Relaxed structures: P63/mmc MnAs(10-10) on Fd-3m C(100)

3 cells of MnAs(10-10) on 10 of C(100), with [0001] along [01-3]; the film is strained by +0.4% and −1.0% in the plane and +0.3% along its normal. The learned potential PET-MAD placed the film on the substrate, for up to three pairs of terminations. DFT then relaxed up to 6 Å on each side of the interface, with the rest of the substrate held and the rest of the film rigid, and the same atoms of each slab alone.

The interface (24 As, 160 C, 20 H and 24 Mn atoms), relaxed in r2SCAN+rVV10:
228
Lattice="2.5165 5.0329 0 -10.0658 5.0329 0 0 0 40.96" pbc="T T F"
H -0.246 1.26 6.723
H -5.279 3.776 6.723
H -2.762 3.776 6.723
H -0.246 3.776 6.723
H -7.795 6.293 6.723
H -5.279 6.293 6.723
H -2.762 6.293 6.723
H -0.246 6.293 6.723
H -7.795 8.809 6.723
H -5.279 8.809 6.723
H -1.362 1.256 7.488
H -6.395 3.772 7.488
H -3.878 3.772 7.488
H -1.362 3.772 7.488
H 1.155 3.772 7.488
H -8.911 6.288 7.488
H -6.395 6.288 7.488
H -3.878 6.288 7.488
H -1.362 6.288 7.488
H -6.395 8.805 7.488
C -2.368 1.259 7.74
C 0.149 1.259 7.74
C -7.401 3.776 7.74
C -4.884 3.776 7.74
C -2.368 3.775 7.74
C 0.148 3.775 7.74
C -7.401 6.292 7.74
C -4.884 6.292 7.74
C -2.368 6.292 7.74
C -7.401 8.808 7.74
C -2.522 2.517 8.575
C -0.005 2.517 8.575
C -7.555 5.034 8.575
C -5.038 5.034 8.575
C -2.522 5.034 8.575
C -0.005 5.034 8.575
C 2.511 5.034 8.575
C -7.555 7.55 8.575
C -5.038 7.55 8.575
C -2.522 7.55 8.575
C -3.776 2.517 9.474
C -1.26 2.517 9.474
C 1.257 2.517 9.474
C -8.809 5.033 9.474
C -6.293 5.033 9.474
C -3.776 5.033 9.474
C -1.26 5.033 9.474
C 1.257 5.033 9.474
C -6.293 7.55 9.474
C -3.776 7.55 9.474
C -1.258 1.258 10.357
C -6.291 3.775 10.357
C -3.774 3.775 10.357
C -1.258 3.775 10.357
C 1.259 3.774 10.357
C -8.807 6.291 10.357
C -6.291 6.291 10.357
C -3.774 6.291 10.357
C -1.258 6.291 10.357
C -6.291 8.807 10.357
C -2.517 1.258 11.245
C 0 1.258 11.245
C -7.549 3.774 11.245
C -5.033 3.774 11.245
C -2.517 3.774 11.245
C 0 3.774 11.245
C -7.55 6.291 11.245
C -5.033 6.291 11.245
C -2.517 6.291 11.245
C -7.55 8.807 11.245
C 0 0 12.131
C -5.033 2.517 12.131
C -2.517 2.517 12.131
C 0 2.517 12.131
C -7.549 5.033 12.131
C -5.033 5.033 12.131
C -2.517 5.033 12.131
C 0 5.033 12.131
C -7.549 7.549 12.131
C -5.033 7.549 12.131
C -3.775 2.517 13.02
C -1.258 2.517 13.02
C 1.258 2.517 13.02
C -8.808 5.033 13.02
C -6.291 5.033 13.02
C -3.775 5.033 13.02
C -1.258 5.033 13.02
C 1.258 5.033 13.02
C -6.291 7.549 13.02
C -3.775 7.549 13.02
C -1.258 1.258 13.91
C -6.291 3.775 13.91
C -3.775 3.775 13.91
C -1.258 3.775 13.91
C 1.258 3.775 13.91
C -8.808 6.291 13.91
C -6.291 6.291 13.91
C -3.775 6.291 13.91
C -1.258 6.291 13.91
C -6.291 8.808 13.91
C -2.516 1.258 14.8
C 0 1.258 14.8
C -7.549 3.775 14.8
C -5.033 3.775 14.8
C -2.517 3.775 14.8
C 0 3.775 14.8
C -7.549 6.291 14.8
C -5.033 6.291 14.8
C -2.517 6.291 14.8
C -7.549 8.808 14.8
C 0 0 15.69
C -5.033 2.517 15.69
C -2.517 2.517 15.69
C 0 2.517 15.69
C -7.549 5.033 15.69
C -5.033 5.033 15.69
C -2.517 5.033 15.69
C 0 5.033 15.69
C -7.549 7.549 15.69
C -5.033 7.549 15.69
C -3.775 2.517 16.579
C -1.258 2.517 16.579
C 1.258 2.517 16.579
C -8.808 5.033 16.579
C -6.291 5.033 16.579
C -3.775 5.033 16.579
C -1.258 5.033 16.579
C 1.258 5.033 16.579
C -6.291 7.549 16.579
C -3.775 7.549 16.579
C -1.259 1.261 17.474
C -6.292 3.776 17.46
C -3.775 3.777 17.465
C -1.261 3.764 17.476
C 1.259 3.781 17.47
C -8.805 6.285 17.47
C -6.293 6.301 17.472
C -3.774 6.29 17.462
C -1.262 6.291 17.465
C -6.289 8.803 17.466
C -5.033 3.798 18.335
C -2.519 6.269 18.342
C 0.003 1.237 18.365
C -2.525 1.281 18.366
C -2.523 3.752 18.375
C -0.004 3.769 18.361
C -7.551 6.29 18.364
C -5.027 6.312 18.358
C -7.542 8.82 18.358
C -5.031 8.779 18.356
C -5.035 2.519 19.152
C 0.011 2.457 19.242
C -7.534 4.97 19.213
C -5.027 5.116 19.245
C -0.027 5.084 19.218
C -7.552 7.608 19.238
C -2.535 2.531 19.327
C -2.526 4.956 19.265
C -5.022 7.53 19.297
C -7.54 10.051 19.281
C -3.881 2.539 20.145
C -6.29 5.047 20.114
C 1.204 5.031 20.133
C -3.692 7.543 20.109
C -1.214 2.497 20.227
C -8.742 4.988 20.18
C -3.788 5.043 20.191
C -1.266 5.029 20.162
C -8.802 7.544 20.16
C -6.329 7.552 20.205
C -5.895 3.795 20.866
C 0.787 3.778 20.912
C -8.319 6.278 20.906
C -6.785 6.274 20.938
C -1.709 6.301 20.915
C -1.204 1.206 20.985
C -4.257 3.796 20.998
C -0.77 3.782 20.971
C -3.357 6.31 20.99
C -6.261 8.774 21.067
As -7.14 3.687 22.402
As -0.268 0.864 22.59
As -1.093 6.587 22.742
Mn 0.13 4.402 22.774
Mn -7.743 6.029 22.85
Mn -7.092 8.679 22.974
Mn -4.391 3.871 23.111
Mn -3.626 6.587 23.141
Mn -1.508 2.491 23.782
As -2.261 4.727 24.279
As -5.749 6.065 24.291
As 1.036 2.774 24.405
As -5.335 2.884 25.368
As -8.733 4.465 25.357
As -2.015 1.046 25.639
Mn -5.132 7.417 26.445
Mn 0.342 1.518 26.525
Mn -3.039 3.231 26.512
Mn -6.418 4.904 26.483
Mn -1.821 5.781 26.539
Mn 1.628 4.034 26.567
As -0.727 3.641 27.581
As -4.082 5.318 27.581
As -7.438 6.996 27.581
As -0.308 0.285 28.663
As -3.663 1.963 28.663
As -7.018 3.641 28.663
Mn -1.356 2.382 29.745
Mn -4.711 4.06 29.745
Mn -0.098 4.899 29.745
Mn -8.067 5.738 29.745
Mn -3.453 6.577 29.745
Mn -6.809 8.254 29.745
As 0.951 2.802 30.827
As -2.405 4.479 30.827
As -5.76 6.157 30.827
As -1.985 1.124 31.909
As -5.341 2.802 31.909
As -8.696 4.479 31.909
Mn 0.322 1.544 32.992
Mn -3.034 3.221 32.992
Mn 1.58 4.06 32.992
Mn -6.389 4.899 32.992
Mn -1.776 5.738 32.992
Mn -5.131 7.415 32.992
As -0.727 3.641 34.074
As -4.082 5.318 34.074
As -7.438 6.996 34.074

The slab of Fd-3m C(100) alone (160 C and 20 H atoms), relaxed in r2SCAN+rVV10:
180
Lattice="2.5165 5.0329 0 -10.0658 5.0329 0 0 0 28" pbc="T T F"
H -0.246 1.26 6.854
H -5.279 3.776 6.854
H -2.762 3.776 6.854
H -0.246 3.776 6.854
H -7.795 6.293 6.854
H -5.279 6.293 6.854
H -2.762 6.293 6.854
H -0.246 6.293 6.854
H -7.795 8.809 6.854
H -5.279 8.809 6.854
H -1.362 1.256 7.619
H -6.395 3.772 7.619
H -3.878 3.772 7.619
H -1.362 3.772 7.619
H 1.155 3.772 7.619
H -8.911 6.288 7.619
H -6.395 6.288 7.619
H -3.878 6.288 7.619
H -1.362 6.288 7.619
H -6.395 8.805 7.619
C -2.368 1.259 7.871
C 0.149 1.259 7.871
C -7.401 3.776 7.871
C -4.884 3.776 7.871
C -2.368 3.775 7.871
C 0.148 3.775 7.871
C -7.401 6.292 7.871
C -4.884 6.292 7.871
C -2.368 6.292 7.871
C -7.401 8.808 7.871
C -2.522 2.517 8.706
C -0.005 2.517 8.706
C -7.555 5.034 8.706
C -5.038 5.034 8.706
C -2.522 5.034 8.706
C -0.005 5.034 8.706
C 2.511 5.034 8.706
C -7.555 7.55 8.706
C -5.038 7.55 8.706
C -2.522 7.55 8.706
C -3.776 2.517 9.605
C -1.26 2.517 9.605
C 1.257 2.517 9.605
C -8.809 5.033 9.605
C -6.293 5.033 9.605
C -3.776 5.033 9.605
C -1.26 5.033 9.605
C 1.257 5.033 9.605
C -6.293 7.55 9.605
C -3.776 7.55 9.605
C -1.258 1.258 10.488
C -6.291 3.775 10.488
C -3.774 3.775 10.488
C -1.258 3.775 10.488
C 1.259 3.774 10.488
C -8.807 6.291 10.488
C -6.291 6.291 10.488
C -3.774 6.291 10.488
C -1.258 6.291 10.488
C -6.291 8.807 10.488
C -2.517 1.258 11.376
C 0 1.258 11.376
C -7.549 3.774 11.376
C -5.033 3.774 11.376
C -2.517 3.774 11.376
C 0 3.774 11.376
C -7.55 6.291 11.376
C -5.033 6.291 11.376
C -2.517 6.291 11.376
C -7.55 8.807 11.376
C 0 0 12.262
C -5.033 2.517 12.262
C -2.517 2.517 12.262
C 0 2.517 12.262
C -7.549 5.033 12.262
C -5.033 5.033 12.262
C -2.517 5.033 12.262
C 0 5.033 12.262
C -7.549 7.549 12.262
C -5.033 7.549 12.262
C -3.775 2.517 13.152
C -1.258 2.517 13.152
C 1.258 2.517 13.152
C -8.808 5.033 13.152
C -6.291 5.033 13.152
C -3.775 5.033 13.152
C -1.258 5.033 13.152
C 1.258 5.033 13.152
C -6.291 7.549 13.152
C -3.775 7.549 13.152
C -1.258 1.258 14.041
C -6.291 3.775 14.041
C -3.775 3.775 14.041
C -1.258 3.775 14.041
C 1.258 3.775 14.041
C -8.808 6.291 14.041
C -6.291 6.291 14.041
C -3.775 6.291 14.041
C -1.258 6.291 14.041
C -6.291 8.808 14.041
C -2.516 1.258 14.931
C 0 1.258 14.931
C -7.549 3.775 14.931
C -5.033 3.775 14.931
C -2.517 3.775 14.931
C 0 3.775 14.931
C -7.549 6.291 14.931
C -5.033 6.291 14.931
C -2.517 6.291 14.931
C -7.549 8.808 14.931
C 0 0 15.821
C -5.033 2.517 15.821
C -2.517 2.517 15.821
C 0 2.517 15.821
C -7.549 5.033 15.821
C -5.033 5.033 15.821
C -2.517 5.033 15.821
C 0 5.033 15.821
C -7.549 7.549 15.821
C -5.033 7.549 15.821
C -3.775 2.517 16.71
C -1.258 2.517 16.71
C 1.258 2.517 16.71
C -8.808 5.033 16.71
C -6.291 5.033 16.71
C -3.775 5.033 16.71
C -1.258 5.033 16.71
C 1.258 5.033 16.71
C -6.291 7.549 16.71
C -3.775 7.549 16.71
C -1.258 1.263 17.583
C -6.293 3.777 17.589
C -3.77 3.763 17.608
C -1.259 3.785 17.608
C 1.259 3.77 17.587
C -8.804 6.279 17.608
C -6.298 6.302 17.61
C -3.772 6.29 17.591
C -1.255 6.292 17.606
C -6.292 8.809 17.606
C -0.008 1.231 18.454
C -2.506 1.298 18.494
C -5.036 3.747 18.456
C -7.548 3.811 18.499
C 0.008 3.8 18.458
C -2.516 6.248 18.5
C -5.03 6.318 18.458
C -7.556 8.765 18.493
C -2.513 3.775 18.551
C -7.555 6.294 18.556
C -0.001 2.514 19.266
C -5.03 5.032 19.261
C -7.573 9.975 19.347
C 0.023 5.122 19.35
C -2.534 7.458 19.356
C -5.01 7.638 19.359
C -2.494 2.534 19.471
C -7.529 5.046 19.468
C -2.531 5.015 19.47
C -7.568 7.535 19.474
C -1.16 2.525 20.309
C 1.162 2.502 20.304
C -8.88 4.98 20.34
C -6.191 5.038 20.299
C -3.869 5.026 20.298
C 1.258 5.032 20.296
C -1.185 5.085 20.345
C -3.771 7.548 20.299
C -3.807 2.467 20.358
C -6.256 7.597 20.358
C -0.706 1.245 20.985
C -5.729 3.759 20.976
C -4.349 3.754 20.972
C -0.671 3.799 20.978
C 0.709 3.782 20.982
C -9.392 6.265 20.979
C -5.713 6.311 20.973
C -4.333 6.303 20.975
C -1.384 6.281 21.175
C -6.161 8.818 21.172

The strained slab of P63/mmc MnAs(10-10) alone (24 As and 24 Mn atoms), relaxed in r2SCAN+rVV10:
48
Lattice="2.5165 5.0329 0 -10.0658 5.0329 0 0 0 25.6" pbc="T T F"
As -0.116 0.365 6.884
As -3.471 2.043 6.884
As -6.827 3.721 6.884
Mn -1.189 2.413 7.983
Mn -4.544 4.091 7.983
Mn 0.118 5.028 7.983
Mn -7.9 5.769 7.983
Mn -3.237 6.706 7.983
Mn -6.592 8.383 7.983
As 1.142 2.882 8.937
As -2.213 4.559 8.937
As -5.569 6.237 8.937
As -1.794 1.204 10.165
As -5.149 2.882 10.165
As -8.504 4.56 10.165
Mn 0.516 1.631 11.172
Mn -2.839 3.308 11.172
Mn 1.768 4.133 11.172
Mn -6.194 4.986 11.172
Mn -1.588 5.811 11.172
Mn -4.943 7.489 11.172
As -0.536 3.721 12.259
As -3.891 5.398 12.259
As -7.246 7.076 12.259
As -0.116 0.365 13.341
As -3.472 2.043 13.341
As -6.827 3.721 13.341
Mn -1.165 2.462 14.423
Mn -4.52 4.14 14.423
Mn 0.094 4.979 14.423
Mn -7.875 5.818 14.423
Mn -3.262 6.657 14.423
Mn -6.617 8.334 14.423
As 1.142 2.882 15.506
As -2.213 4.559 15.506
As -5.569 6.237 15.506
As -1.794 1.204 16.588
As -5.149 2.882 16.588
As -8.504 4.559 16.588
Mn 0.513 1.624 17.67
Mn -2.842 3.301 17.67
Mn 1.771 4.14 17.67
Mn -6.198 4.979 17.67
Mn -1.584 5.818 17.67
Mn -4.939 7.495 17.67
As -0.536 3.721 18.752
As -3.891 5.398 18.752
As -7.246 7.076 18.752
